Relaxed surfaces of UIr3B2 (P6/mmm)

Miller indices refer to the conventional cell with roughly a = 5.4 Å, c = 3.2 Å. A slab's termination, or an adsorbate's site, needn't be the most stable one. Unless it was free, the lattice is the bulk crystal's, which may come from another functional.

A (10-10) slab (8 B, 12 Ir and 4 U atoms, net moment 1.3 μB), relaxed in RPBE with the first 12 atoms held:
24
Lattice="5.4891 0 0 0 6.3258 0 0 0 23.3428" pbc="T T F"
Ir 0 1.581 6.447
Ir 0 4.744 6.447
U 2.741 0 6.561
U 2.748 3.163 6.561
B 5.484 0 7.835
B 0.005 3.163 7.835
Ir 1.372 1.581 8.837
Ir 4.117 1.581 8.837
Ir 1.372 4.744 8.837
Ir 4.117 4.744 8.837
B 2.745 0 9.628
B 2.745 3.163 9.628
U 0.035 0 11.137
U 5.454 3.163 11.137
Ir 2.745 1.581 11.169
Ir 2.745 4.744 11.169
B 2.367 0 13.409
B 3.123 3.163 13.409
Ir 4.145 1.333 13.495
Ir 1.344 1.83 13.495
Ir 1.344 4.496 13.495
Ir 4.145 4.993 13.495
B 0.414 0 13.829
B 5.075 3.163 13.829

A (10-10) slab (8 B, 12 Ir and 4 U atoms, net moment 1 μB), relaxed in RPBE with the first 12 atoms held:
24
Lattice="5.4891 0 0 0 6.3258 0 0 0 23.3428" pbc="T T F"
B 0.415 0 6.953
B 5.074 3.163 6.953
Ir 4.144 1.334 7.293
Ir 1.345 1.829 7.293
Ir 1.345 4.496 7.293
Ir 4.144 4.992 7.293
B 2.367 0 7.387
B 3.122 3.163 7.387
U 0 0 9.628
Ir 2.745 1.581 9.628
U 0 3.163 9.628
Ir 2.745 4.744 9.628
B 2.746 0 11.074
B 2.744 3.163 11.074
Ir 1.374 1.585 11.98
Ir 4.115 1.578 11.98
Ir 1.374 4.741 11.98
Ir 4.115 4.748 11.98
B 5.485 0 12.956
B 0.004 3.163 12.956
U 2.736 0 14.235
U 2.753 3.163 14.235
Ir 0 1.581 14.359
Ir 0 4.744 14.359

A (10-10) slab with H added as an adsorbate (8 B, 1 H, 12 Ir and 4 U atoms, net moment 0.8 μB), relaxed in RPBE with the first 12 atoms held:
25
Lattice="5.4891 0 0 0 6.3258 0 0 0 23.3428" pbc="T T F"
B 0.415 0 6.953
B 5.074 3.163 6.953
Ir 4.144 1.334 7.293
Ir 1.345 1.829 7.293
Ir 1.345 4.496 7.293
Ir 4.144 4.992 7.293
B 2.367 0 7.387
B 3.122 3.163 7.387
U 0 0 9.628
Ir 2.745 1.581 9.628
U 0 3.163 9.628
Ir 2.745 4.744 9.628
B 2.744 3.164 11.076
B 2.745 6.324 11.076
Ir 1.372 1.586 11.966
Ir 4.117 1.577 11.966
Ir 1.374 4.74 12.002
Ir 4.116 4.748 12.002
B 5.485 0 12.951
B 0.004 3.163 12.951
U 2.732 0.027 14.244
U 2.757 3.136 14.244
Ir 0 1.581 14.344
Ir 0 4.744 14.402
H 0 4.744 16.038

A (10-10) slab with H added as an adsorbate (8 B, 1 H, 12 Ir and 4 U atoms, net moment 0.8 μB), relaxed in RPBE with the first 12 atoms held:
25
Lattice="5.4891 0 0 0 6.3258 0 0 0 23.3428" pbc="T T F"
B 0.415 0 6.953
B 5.074 3.163 6.953
Ir 4.144 1.334 7.293
Ir 1.345 1.829 7.293
Ir 1.345 4.496 7.293
Ir 4.144 4.992 7.293
B 2.367 0 7.387
B 3.122 3.163 7.387
U 0 0 9.628
Ir 2.745 1.581 9.628
U 0 3.163 9.628
Ir 2.745 4.744 9.628
B 2.749 0 11.069
B 2.749 3.163 11.069
Ir 4.148 4.749 11.923
Ir 1.368 1.586 11.97
Ir 4.107 1.578 12.035
Ir 1.402 4.74 12.02
B 5.488 0.001 12.954
B 0.005 3.159 12.956
U 2.783 3.178 14.234
U 2.766 6.307 14.232
Ir 0.057 1.579 14.39
Ir 5.33 4.743 14.351
H 0.928 1.573 15.81

A (10-10) slab with CO added as an adsorbate (8 B, 1 C, 12 Ir, 1 O and 4 U atoms, net moment 0.5 μB), relaxed in RPBE with the first 12 atoms held:
26
Lattice="5.4891 0 0 0 6.3258 0 0 0 23.3428" pbc="T T F"
B 0.415 0 6.953
B 5.074 3.163 6.953
Ir 4.144 1.334 7.293
Ir 1.345 1.829 7.293
Ir 1.345 4.496 7.293
Ir 4.144 4.992 7.293
B 2.367 0 7.387
B 3.122 3.163 7.387
U 0 0 9.628
Ir 2.745 1.581 9.628
U 0 3.163 9.628
Ir 2.745 4.744 9.628
B 2.744 0.001 11.059
B 2.745 3.162 11.059
Ir 1.37 1.587 11.937
Ir 4.119 1.576 11.938
Ir 1.378 4.741 12.06
Ir 4.111 4.748 12.06
B 0.002 3.174 12.92
B 5.487 6.315 12.92
U 2.736 0.074 14.22
U 2.752 3.088 14.22
Ir 0.001 1.581 14.309
Ir 0.001 4.744 14.5
C 5.486 4.742 16.374
O 5.483 4.741 17.546
